Relaxed structures from a DFT study of P on N's site at the intrinsic stacking fault on (111) in AlN (F-43m)

They can include metastable forms, forms that only their symmetry keeps from distorting, and reference structures, such as a clean host or a free molecule. Many lattices were held, and may come from another functional. Learned potentials proposed many of the starting structures, and made any amorphous part.

A periodic cell with the fault and a point defect at one site (132 Al, 131 N and 1 P atoms), relaxed in r2SCAN:
264
Lattice="9.2651 -5.3492 0 0 10.6984 0 0 0 27.6933" pbc="T T T"
Al 4.633 -2.675 0.027
Al 7.723 -2.677 0.032
Al 0 0 0.031
Al 3.088 0 0.031
Al 6.177 -0.001 0.027
Al 1.544 2.674 0.031
Al 4.629 2.672 0.032
Al 7.719 2.674 0.027
Al 6.175 5.348 0.027
Al 0 5.35 0.027
Al 3.087 5.35 0.027
Al 1.544 8.027 0.032
N 4.633 -2.675 1.919
N 7.722 -2.676 1.922
N 0 0 1.922
N 3.088 0 1.922
N 6.177 -0.001 1.918
N 1.544 2.674 1.922
N 4.631 2.673 1.922
N 7.72 2.674 1.919
N 0 5.35 1.919
N 3.088 5.35 1.918
N 6.175 5.348 1.919
N 1.544 8.025 1.922
Al 6.177 -3.567 2.544
Al 1.544 -0.891 2.547
Al 4.633 -0.892 2.544
Al 7.721 -0.892 2.544
Al 0 1.783 2.547
Al 3.087 1.782 2.547
Al 6.176 1.782 2.544
Al 1.544 4.458 2.544
Al 4.631 4.457 2.544
Al 7.72 4.457 2.544
Al -0.001 7.133 2.544
Al 3.088 7.133 2.544
N 6.177 -3.567 4.435
N 1.544 -0.891 4.437
N 4.633 -0.892 4.435
N 7.721 -0.892 4.435
N 0 1.783 4.437
N 3.088 1.782 4.437
N 6.176 1.782 4.435
N 1.544 4.458 4.435
N 4.632 4.457 4.435
N 7.72 4.457 4.436
N -0.001 7.133 4.435
N 3.088 7.133 4.435
Al 7.721 -4.458 5.06
Al 3.088 -1.783 5.06
Al 6.177 -1.784 5.06
Al 1.544 0.891 5.062
Al 4.632 0.891 5.06
Al 7.721 0.891 5.059
Al 0 3.566 5.06
Al 3.088 3.566 5.06
Al 6.175 3.565 5.06
Al 1.544 6.242 5.059
Al 4.632 6.24 5.059
Al 0 8.916 5.06
N 7.721 0.891 6.949
N 4.632 6.24 6.949
N 7.721 -4.458 6.951
N 3.088 -1.783 6.951
N 6.177 -1.784 6.95
N 1.544 0.891 6.953
N 4.632 0.891 6.951
N 0 3.566 6.951
N 3.088 3.566 6.951
N 6.176 3.565 6.95
N 1.544 6.242 6.95
N 0 8.916 6.951
Al 4.633 -2.675 7.573
Al 7.722 -2.675 7.576
Al 0 0 7.576
Al 3.088 0 7.576
Al 6.177 0 7.573
Al 1.544 2.674 7.576
Al 4.631 2.674 7.575
Al 7.721 2.674 7.573
Al 0 5.349 7.573
Al 3.088 5.349 7.573
Al 6.176 5.349 7.573
Al 1.544 8.025 7.576
N 7.722 -2.675 9.468
N 0 0 9.468
N 3.088 0 9.468
N 6.177 0 9.463
N 1.544 2.674 9.468
N 4.632 2.674 9.467
N 7.722 2.674 9.463
N -0.001 5.349 9.463
N 3.089 5.349 9.463
N 6.177 5.35 9.463
N 1.544 8.025 9.468
N 4.632 8.023 9.463
Al 6.175 -3.566 10.089
Al 1.544 -0.891 10.094
Al 4.635 -0.893 10.086
Al 7.72 -0.891 10.089
Al 0.001 1.783 10.094
Al 3.088 1.782 10.094
Al 6.179 1.783 10.089
Al 1.544 4.46 10.086
Al 4.634 4.458 10.089
Al 7.719 4.456 10.087
Al 0 7.13 10.089
Al 3.089 7.13 10.089
N 6.174 -3.565 11.979
N 1.545 -0.892 11.989
N 4.637 -0.894 11.975
N 7.718 -0.89 11.98
N 0 1.783 11.989
N 3.089 1.783 11.989
N 6.181 1.784 11.979
N 1.545 4.462 11.975
N 4.636 4.459 11.979
N 7.717 4.455 11.975
N 0 7.128 11.979
N 3.089 7.128 11.979
Al 3.097 -1.788 12.599
Al 6.179 -1.784 12.612
Al 1.545 0.891 12.614
Al 4.642 0.886 12.599
Al 7.721 0.891 12.612
Al 0 3.575 12.599
Al 3.089 3.575 12.599
Al 6.176 3.565 12.612
Al 9.257 3.561 12.599
Al 1.545 6.242 12.612
Al 4.633 6.24 12.612
Al 7.713 6.236 12.599
N 6.18 -1.785 14.496
N 1.545 0.891 14.512
N 4.649 0.883 14.475
N 7.722 0.891 14.496
N 0 3.583 14.475
N 3.09 3.583 14.475
N 6.175 3.564 14.496
N 9.251 3.556 14.475
N 1.545 6.243 14.496
N 4.633 6.24 14.496
N 7.706 6.232 14.475
N 3.104 8.905 14.475
Al 9.231 -3.547 15.06
Al 4.635 -0.893 15.113
Al 7.72 -0.889 15.117
Al 3.124 1.803 15.06
Al 6.181 1.782 15.117
Al 9.264 1.78 15.117
Al 1.545 4.46 15.113
Al 4.634 4.46 15.116
Al 7.719 4.456 15.113
Al 3.091 7.129 15.117
Al 6.174 7.131 15.117
Al 1.545 9.766 15.06
N 9.218 -3.539 16.925
N 3.137 1.81 16.925
N 1.545 9.751 16.925
N 6.173 -3.565 17.001
N 4.63 -0.89 17.002
N 7.718 -0.889 17.001
N 6.182 1.784 17.001
N 1.545 4.454 17.002
N 4.637 4.46 17.001
N 7.724 4.459 17.002
N 0 7.127 17.001
N 3.09 7.127 17.001
Al 1.545 0.891 17.29
Al 6.178 -1.784 17.622
Al 9.264 -1.781 17.623
Al 4.637 0.891 17.623
Al 7.722 0.891 17.62
Al 3.091 3.569 17.623
Al 6.177 3.566 17.622
Al 9.264 3.563 17.623
Al 1.545 6.24 17.622
Al 4.633 6.24 17.62
Al 7.719 6.24 17.623
Al 3.091 8.912 17.623
N 6.191 -1.792 19.521
N 9.231 -1.708 19.526
P 1.544 0.891 19.488
N 4.715 0.883 19.526
N 7.721 0.891 19.515
N 9.217 3.498 19.526
N 3.123 3.641 19.526
N 6.163 3.558 19.521
N 4.633 6.241 19.515
N 7.639 6.232 19.526
N 1.544 6.256 19.521
N 3.137 8.848 19.526
Al 7.732 -2.682 20.152
Al 3.312 -0.13 20.247
Al 6.227 -0.018 20.154
Al 9.256 0.052 20.154
Al 7.681 2.64 20.154
Al 4.622 2.668 20.152
Al 1.545 2.933 20.248
Al 9.041 5.219 20.248
Al 6.127 5.331 20.154
Al 3.098 5.401 20.154
Al 1.545 8.036 20.152
Al 4.673 7.989 20.154
N 7.73 -2.681 22.048
N 4.623 2.668 22.048
N 1.544 8.034 22.048
N 4.651 -2.681 22.054
N 3.135 -0.028 22.12
N 6.191 -0.013 22.054
N 1.544 2.729 22.121
N 7.702 2.668 22.055
N 6.162 5.336 22.055
N 9.218 5.321 22.121
N 0.003 5.368 22.055
N 3.084 5.368 22.055
Al 1.544 -0.89 22.686
Al 4.67 -0.914 22.724
Al 7.736 -0.897 22.681
Al 0.002 1.781 22.687
Al 3.086 1.781 22.686
Al 6.165 1.771 22.681
Al 9.261 1.799 22.681
Al 7.683 4.435 22.724
Al 1.544 4.501 22.724
Al 4.616 4.452 22.681
Al 3.092 7.148 22.681
Al 6.188 7.121 22.681
N 1.544 -0.891 24.583
N 4.648 -0.901 24.602
N 7.728 -0.895 24.575
N 0 1.782 24.583
N 3.087 1.782 24.583
N 6.171 1.778 24.575
N 9.263 1.79 24.575
N 7.705 4.448 24.603
N 1.544 4.475 24.603
N 4.625 4.455 24.575
N 3.089 7.139 24.575
N 6.182 7.127 24.575
Al 3.09 -1.78 25.208
Al 6.189 -1.791 25.211
Al 1.544 0.891 25.208
Al 4.63 0.888 25.208
Al 7.72 0.891 25.198
Al 0.003 3.565 25.208
Al 3.084 3.565 25.208
Al 6.163 3.558 25.212
Al 9.263 3.569 25.208
Al 4.632 6.24 25.198
Al 7.722 6.237 25.208
Al 1.544 6.256 25.212
N 3.088 -1.783 27.099
N 6.182 -1.787 27.1
N 1.544 0.891 27.1
N 4.632 0.89 27.099
N 7.721 0.891 27.091
N 0 3.566 27.099
N 3.087 3.566 27.099
N 6.171 3.562 27.1
N 1.544 6.247 27.1
N 4.632 6.24 27.091
N 7.721 6.24 27.1
N -0.001 8.916 27.099

A periodic cell with the fault and a point defect at one site (132 Al, 131 N and 1 P atoms), relaxed in r2SCAN:
264
Lattice="9.2651 -5.3492 0 0 10.6984 0 0 0 27.6933" pbc="T T T"
Al 7.732 -2.681 0.02
Al 6.227 -0.017 0.021
Al 9.255 0.053 0.021
Al 7.68 2.64 0.021
Al 4.621 2.668 0.02
Al 6.126 5.332 0.022
Al 3.098 5.402 0.021
Al 1.544 8.037 0.02
Al 4.673 7.989 0.021
Al 3.318 -0.132 0.119
Al 1.544 2.941 0.12
Al 9.035 5.216 0.12
N 4.651 -2.68 1.922
N 7.73 -2.68 1.916
N 6.191 -0.012 1.922
N 4.622 2.669 1.917
N 7.702 2.669 1.922
N 6.161 5.337 1.922
N 0.003 5.369 1.922
N 3.084 5.369 1.922
N 1.544 8.036 1.916
N 3.137 -0.028 1.991
N 1.544 2.732 1.992
N 9.216 5.322 1.992
Al 7.736 -0.896 2.549
Al 6.164 1.772 2.549
Al 9.261 1.8 2.549
Al 4.616 4.454 2.549
Al 3.092 7.149 2.549
Al 6.188 7.121 2.549
Al 1.544 -0.888 2.556
Al 4.671 -0.913 2.593
Al 0.002 1.783 2.556
Al 3.086 1.783 2.556
Al 7.681 4.436 2.594
Al 1.544 4.504 2.594
N 7.728 -0.893 4.443
N 6.17 1.779 4.443
N 9.263 1.792 4.443
N 4.624 4.456 4.443
N 3.089 7.141 4.443
N 6.182 7.128 4.443
N 1.544 -0.89 4.452
N 4.649 -0.9 4.472
N 0 1.783 4.453
N 3.087 1.784 4.453
N 7.704 4.449 4.472
N 1.543 4.478 4.472
Al 3.09 -1.779 5.077
Al 6.19 -1.79 5.081
Al 1.544 0.892 5.077
Al 4.63 0.889 5.077
Al 7.72 0.892 5.067
Al 0.003 3.567 5.077
Al 3.084 3.567 5.077
Al 6.162 3.559 5.081
Al 9.263 3.57 5.077
Al 4.632 6.242 5.067
Al 7.722 6.238 5.077
Al 1.544 6.258 5.081
N 7.721 -4.458 6.968
N 3.088 -1.781 6.968
N 6.182 -1.786 6.969
N 1.544 0.892 6.969
N 4.632 0.892 6.968
N 7.72 0.892 6.96
N 0 3.567 6.968
N 3.087 3.567 6.968
N 6.17 3.563 6.97
N 9.264 3.568 6.968
N 1.543 6.248 6.969
N 4.632 6.242 6.96
Al 4.633 -2.674 7.589
Al 7.724 -2.676 7.595
Al 0 0.001 7.593
Al 3.088 0.001 7.593
Al 6.177 0 7.589
Al 1.543 2.675 7.593
Al 4.628 2.673 7.595
Al 7.719 2.675 7.589
Al 6.175 5.349 7.589
Al 0 5.352 7.589
Al 3.087 5.352 7.589
Al 1.544 8.029 7.595
N 4.633 -2.674 9.481
N 7.722 -2.675 9.486
N 0 0.001 9.485
N 3.088 0.001 9.485
N 6.177 0 9.482
N 1.544 2.675 9.485
N 4.631 2.675 9.486
N 7.72 2.675 9.482
N 6.175 5.349 9.482
N -0.001 5.351 9.482
N 3.088 5.351 9.481
N 1.544 8.026 9.486
Al 6.176 -3.566 10.108
Al 1.544 -0.89 10.111
Al 4.633 -0.891 10.108
Al 7.721 -0.891 10.108
Al 0 1.784 10.111
Al 3.087 1.784 10.111
Al 6.176 1.783 10.108
Al 1.544 4.459 10.108
Al 4.631 4.458 10.108
Al 7.72 4.458 10.108
Al -0.001 7.133 10.108
Al 3.088 7.133 10.108
N 6.176 -3.566 11.999
N 1.544 -0.891 12.001
N 4.633 -0.891 11.999
N 7.721 -0.891 11.999
N 0 1.783 12.001
N 3.088 1.783 12.001
N 6.177 1.783 11.999
N 1.544 4.459 11.999
N 4.632 4.458 11.999
N 7.72 4.458 11.999
N 0 7.133 11.999
N 3.088 7.133 11.999
Al 7.72 -4.457 12.625
Al 3.089 -1.783 12.625
Al 6.177 -1.783 12.625
Al 1.544 0.892 12.626
Al 4.633 0.892 12.625
Al 7.721 0.892 12.625
Al 0 3.567 12.625
Al 3.088 3.567 12.625
Al 6.176 3.566 12.625
Al 1.544 6.242 12.624
Al 4.632 6.241 12.624
Al 0 8.915 12.625
N 7.72 -4.457 14.506
N 3.089 -1.784 14.506
N 6.177 -1.783 14.506
N 1.544 0.892 14.506
N 4.633 0.892 14.506
N 7.721 0.892 14.506
N 0 3.567 14.506
N 3.089 3.567 14.506
N 6.177 3.566 14.506
N 1.544 6.241 14.506
N 4.633 6.241 14.506
N 0 8.915 14.506
Al 6.176 -3.566 15.121
Al 1.544 -0.892 15.12
Al 4.632 -0.891 15.12
Al 7.72 -0.891 15.121
Al 0 1.783 15.12
Al 3.089 1.783 15.12
Al 6.178 1.783 15.122
Al 1.544 4.457 15.12
Al 4.633 4.458 15.121
Al 7.721 4.458 15.12
Al 0 7.132 15.121
Al 3.089 7.132 15.121
N 6.176 -3.565 17.003
N 1.545 -0.893 17.001
N 4.631 -0.891 17
N 7.72 -0.891 17.003
N 0 1.783 17.001
N 3.089 1.783 17.001
N 6.179 1.784 17.003
N 1.544 4.455 17
N 4.634 4.458 17.003
N 7.723 4.459 17
N 0 7.13 17.003
N 3.089 7.13 17.003
Al 7.72 -4.457 17.615
Al 6.174 -1.781 17.616
Al 1.544 0.891 17.612
Al 4.634 0.892 17.615
Al 7.721 0.891 17.622
Al -0.001 3.566 17.615
Al 3.09 3.566 17.615
Al 6.181 3.568 17.616
Al 1.545 6.237 17.616
Al 4.633 6.24 17.622
Al 0.001 8.914 17.615
Al 3.088 8.914 17.615
N 7.72 -4.455 19.505
N 6.169 -1.779 19.506
N 9.263 -1.784 19.505
N 1.545 0.891 19.502
N 4.634 0.894 19.506
N 7.721 0.891 19.515
N 3.092 3.565 19.505
N 6.186 3.571 19.506
N 1.545 6.231 19.506
N 4.633 6.24 19.515
N 0.002 8.912 19.505
N 3.087 8.912 19.505
Al 4.63 -2.674 20.139
Al 7.712 -2.669 20.123
Al 3.09 -0.001 20.123
Al 6.175 0.002 20.139
Al 1.545 2.676 20.123
Al 4.643 2.68 20.123
Al 7.725 2.675 20.139
Al 0 5.345 20.139
Al 3.09 5.345 20.139
Al 6.18 5.351 20.139
Al 1.545 8.012 20.122
Al -0.001 10.697 20.123
N 7.7 -2.663 22.006
N 0 -0.001 22.013
N 3.089 -0.001 22.013
N 6.172 0.004 22.033
N 9.264 -0.007 22.033
N 1.545 2.674 22.013
N 4.655 2.687 22.006
N 7.728 2.676 22.033
N 3.09 5.342 22.033
N 6.182 5.353 22.033
N 1.545 7.998 22.006
N 4.626 8.025 22.033
Al 9.239 -3.551 22.602
Al 3.116 1.798 22.602
Al 1.545 9.775 22.602
Al 6.172 -3.562 22.658
Al 4.629 -0.89 22.66
Al 7.715 -0.89 22.658
Al 6.182 1.788 22.658
Al 1.545 4.452 22.66
Al 4.64 4.459 22.658
Al 7.726 4.46 22.66
Al 0.002 7.125 22.658
Al 3.087 7.125 22.658
N 9.224 -3.543 24.478
N 3.13 1.807 24.478
N 1.545 9.759 24.478
N 6.172 -3.562 24.553
N 4.629 -0.89 24.558
N 7.715 -0.89 24.553
N 6.182 1.787 24.553
N 1.544 4.453 24.558
N 4.639 4.459 24.553
N 7.725 4.46 24.558
N 0.002 7.126 24.552
N 3.087 7.126 24.552
Al 1.545 0.891 24.893
Al 6.175 -1.782 25.186
Al 9.263 -1.781 25.183
Al 4.637 0.892 25.183
Al 7.721 0.891 25.18
Al 3.091 3.569 25.182
Al 6.179 3.567 25.185
Al 1.545 6.238 25.185
Al 4.633 6.24 25.179
Al 7.717 6.241 25.182
Al -0.001 8.911 25.182
Al 3.09 8.911 25.183
N 6.191 -1.791 27.084
N 9.23 -1.707 27.087
P 1.544 0.892 27.079
N 4.715 0.884 27.087
N 7.721 0.892 27.074
N 9.217 3.499 27.087
N 3.123 3.642 27.087
N 6.163 3.558 27.084
N 4.633 6.241 27.074
N 7.638 6.233 27.087
N 1.544 6.257 27.084
N 3.137 8.848 27.087

A periodic cell with the fault and a point defect at one site (132 Al, 131 N and 1 P atoms), relaxed in r2SCAN:
264
Lattice="9.2651 -5.3492 0 0 10.6984 0 0 0 27.6933" pbc="T T T"
Al 4.631 -2.674 0.013
Al 7.719 -2.673 0.01
Al 3.093 0.001 0.01
Al 6.178 -0.001 0.007
Al 1.548 2.677 0.009
Al 4.636 2.675 0.013
Al 7.721 2.67 0.009
Al 0.001 5.346 0.013
Al 3.09 5.348 0.007
Al 6.174 5.35 0.009
Al 1.546 8.019 0.009
N 4.647 -2.682 1.912
N 7.686 -2.599 1.915
P 0 0 1.907
N 3.171 -0.007 1.914
N 6.177 0 1.903
N 7.674 2.606 1.914
N 4.62 2.667 1.912
N 1.58 2.751 1.914
N 3.089 5.349 1.903
N 6.094 5.342 1.914
N 0 5.364 1.913
N 1.593 7.956 1.914
Al 6.188 -3.572 2.543
Al 4.683 -0.909 2.544
Al 7.711 -0.839 2.545
Al 6.137 1.748 2.545
Al 3.078 1.777 2.542
Al 4.583 4.441 2.544
Al 1.555 4.51 2.545
Al 0.001 7.145 2.543
Al 3.129 7.098 2.544
Al 1.775 -1.024 2.64
Al 0.001 2.05 2.64
Al 7.49 4.324 2.64
N 6.187 -3.571 4.439
N 4.647 -0.904 4.445
N 7.725 -0.872 4.446
N 3.079 1.778 4.439
N 6.158 1.777 4.445
N 4.618 4.445 4.445
N 1.541 4.477 4.445
N 0 7.144 4.439
N 3.107 7.127 4.445
N 1.594 -0.92 4.512
N 0 1.841 4.513
N 7.672 4.43 4.513
Al 7.723 -4.458 5.077
Al 3.127 -1.805 5.118
Al 6.192 -1.788 5.071
Al 1.542 0.89 5.076
Al 4.621 0.881 5.071
Al 7.717 0.908 5.071
Al 6.138 3.544 5.118
Al 0 3.611 5.118
Al 3.073 3.562 5.071
Al 4.645 6.23 5.071
Al 1.548 6.257 5.071
Al 0 8.918 5.077
N 7.722 -4.458 6.974
N 3.105 -1.792 6.996
N 6.184 -1.785 6.966
N 1.544 0.892 6.974
N 4.626 0.887 6.965
N 7.72 0.9 6.966
N 0 3.586 6.996
N 3.081 3.564 6.965
N 6.16 3.557 6.997
N 1.546 6.249 6.965
N 4.639 6.236 6.965
N 0 8.917 6.974
Al 4.647 -2.682 7.604
Al 7.725 -2.674 7.601
Al 0 0 7.6
Al 3.086 -0.003 7.601
Al 6.177 0.001 7.589
Al 1.541 2.675 7.601
Al 4.619 2.667 7.605
Al 7.72 2.678 7.601
Al 3.089 5.35 7.589
Al 6.179 5.347 7.601
Al 0 5.366 7.605
Al 1.546 8.028 7.601
N 4.639 -2.678 9.493
N 7.722 -2.674 9.492
N 0 0 9.492
N 3.088 0 9.492
N 6.177 0 9.483
N 1.544 2.675 9.492
N 4.627 2.672 9.493
N 7.721 2.675 9.492
N 3.089 5.35 9.483
N 6.177 5.349 9.492
N 0 5.356 9.493
N 1.545 8.025 9.492
Al 6.18 -3.568 10.119
Al 1.544 -0.891 10.117
Al 4.634 -0.892 10.113
Al 7.721 -0.89 10.113
Al 0 1.783 10.117
Al 3.085 1.782 10.119
Al 6.176 1.783 10.113
Al 1.544 4.459 10.113
Al 4.632 4.457 10.113
Al 7.721 4.458 10.117
Al 0 7.136 10.119
Al 3.09 7.132 10.113
N 6.178 -3.567 12.008
N 1.544 -0.891 12.007
N 4.633 -0.891 12.004
N 7.721 -0.891 12.004
N 0 1.783 12.007
N 3.088 1.783 12.008
N 6.177 1.783 12.004
N 1.545 4.458 12.004
N 4.632 4.458 12.004
N 7.721 4.458 12.007
N 0 7.133 12.008
N 3.089 7.132 12.004
Al 7.721 -4.458 12.632
Al 3.089 -1.783 12.629
Al 6.177 -1.783 12.63
Al 1.544 0.891 12.632
Al 4.633 0.891 12.63
Al 7.721 0.892 12.63
Al 0 3.567 12.629
Al 3.089 3.566 12.63
Al 6.176 3.566 12.629
Al 1.545 6.241 12.63
Al 4.633 6.24 12.63
Al 0 8.915 12.632
N 7.721 -4.458 14.512
N 3.089 -1.784 14.51
N 6.177 -1.783 14.51
N 1.545 0.891 14.512
N 4.633 0.891 14.51
N 7.721 0.891 14.51
N 0.001 3.566 14.51
N 3.089 3.566 14.51
N 6.177 3.565 14.51
N 1.545 6.24 14.51
N 4.633 6.24 14.51
N 0.001 8.915 14.512
Al 6.177 -3.566 15.125
Al 1.545 -0.892 15.125
Al 4.633 -0.892 15.126
Al 7.721 -0.892 15.126
Al 0.001 1.783 15.125
Al 3.089 1.783 15.125
Al 6.177 1.782 15.126
Al 1.545 4.457 15.126
Al 4.633 4.457 15.125
Al 7.721 4.457 15.125
Al 0.001 7.131 15.125
Al 3.089 7.132 15.125
N 6.177 -3.566 17.007
N 1.545 -0.892 17.006
N 4.633 -0.892 17.007
N 7.721 -0.892 17.007
N 0.001 1.783 17.006
N 3.09 1.783 17.007
N 6.178 1.782 17.007
N 1.545 4.457 17.007
N 4.633 4.457 17.007
N 7.722 4.457 17.005
N 0.001 7.131 17.007
N 3.089 7.132 17.007
Al 7.721 -4.458 17.619
Al 3.088 -1.783 17.62
Al 6.177 -1.783 17.622
Al 1.545 0.891 17.619
Al 4.634 0.891 17.622
Al 7.721 0.89 17.622
Al 0.001 3.565 17.62
Al 3.09 3.566 17.622
Al 6.178 3.566 17.62
Al 1.545 6.24 17.622
Al 4.633 6.24 17.622
Al 0.001 8.914 17.619
N 7.721 -4.458 19.509
N 3.087 -1.783 19.509
N 6.176 -1.783 19.513
N 1.546 0.891 19.509
N 4.635 0.892 19.513
N 7.722 0.889 19.513
N 0.001 3.563 19.509
N 3.091 3.566 19.513
N 6.179 3.566 19.509
N 1.545 6.238 19.513
N 4.632 6.241 19.513
N 0.001 8.914 19.509
Al 4.63 -2.673 20.136
Al 7.721 -2.675 20.134
Al 0.001 -0.001 20.13
Al 3.09 0 20.134
Al 6.177 -0.001 20.141
Al 1.546 2.674 20.134
Al 4.637 2.676 20.136
Al 7.722 2.673 20.134
Al 0.001 5.344 20.136
Al 3.089 5.348 20.141
Al 6.177 5.349 20.134
Al 1.545 8.022 20.134
N 4.625 -2.67 22.025
N 7.718 -2.676 22.024
N 0.001 -0.001 22.02
N 3.091 0.002 22.024
N 6.178 -0.001 22.034
N 1.548 2.674 22.024
N 4.642 2.679 22.025
N 7.724 2.671 22.024
N 0.001 5.338 22.025
N 3.089 5.348 22.034
N 6.176 5.351 22.024
N 1.543 8.02 22.024
Al 6.168 -3.561 22.64
Al 1.547 -0.893 22.64
Al 0.001 1.784 22.64
Al 3.099 1.788 22.641
Al 7.721 4.456 22.64
Al 0.001 7.12 22.641
Al 4.631 -0.89 22.659
Al 7.721 -0.896 22.659
Al 6.181 1.783 22.659
Al 1.546 4.453 22.659
Al 4.636 4.459 22.658
Al 3.086 7.132 22.659
N 6.156 -3.555 24.525
N 1.545 -0.892 24.53
N 0.001 1.782 24.53
N 3.111 1.795 24.525
N 7.722 4.456 24.53
N 0.001 7.106 24.525
N 4.628 -0.887 24.553
N 7.72 -0.899 24.553
N 6.185 1.784 24.553
N 1.547 4.45 24.553
N 4.639 4.462 24.553
N 3.082 7.134 24.553
Al 7.695 -4.443 25.122
Al 1.572 0.906 25.122
Al 0.001 8.884 25.122
Al 3.085 -1.781 25.181
Al 6.171 -1.782 25.179
Al 4.639 0.896 25.179
Al 7.724 0.884 25.179
Al 0.001 3.56 25.181
Al 3.097 3.567 25.179
Al 6.183 3.568 25.18
Al 1.543 6.233 25.179
Al 4.629 6.245 25.179
N 7.681 -4.435 26.998
N 1.586 0.915 26.998
N 0.001 8.867 26.998
N 3.085 -1.781 27.079
N 6.171 -1.782 27.074
N 4.638 0.896 27.074
N 7.724 0.884 27.074
N 0.001 3.561 27.079
N 3.096 3.567 27.074
N 6.182 3.568 27.078
N 1.543 6.233 27.074
N 4.629 6.245 27.074
Al 0.001 -0.001 27.414
